Relaxed structures from a DFT study of gaseous SiH2I2; name: diiodosilane

They can include metastable forms and fragments. An ion may have rearranged or come apart. Learned potentials proposed many of the starting structures.

The cation of SiH2I2 (2 H, 2 I and 1 Si atoms, charge +1, doublet), relaxed in ωB97X-D3(BJ):
5
pbc="F F F"
Si 0.389 0.154 -0.142
H 1.36 -0.75 -0.766
H 0.725 1.573 0.008
I -0.599 -0.789 1.877
I -1.875 -0.188 -0.977

The anion of SiH2I2 (2 H, 2 I and 1 Si atoms, charge -1, doublet), relaxed in ωB97X-D3(BJ):
5
pbc="F F F"
Si -0.143 -0.014 0.07
H 0.654 -1.114 -0.544
H 0.671 1.224 -0.096
I 0.563 -0.5 2.598
I -1.745 0.404 -2.028
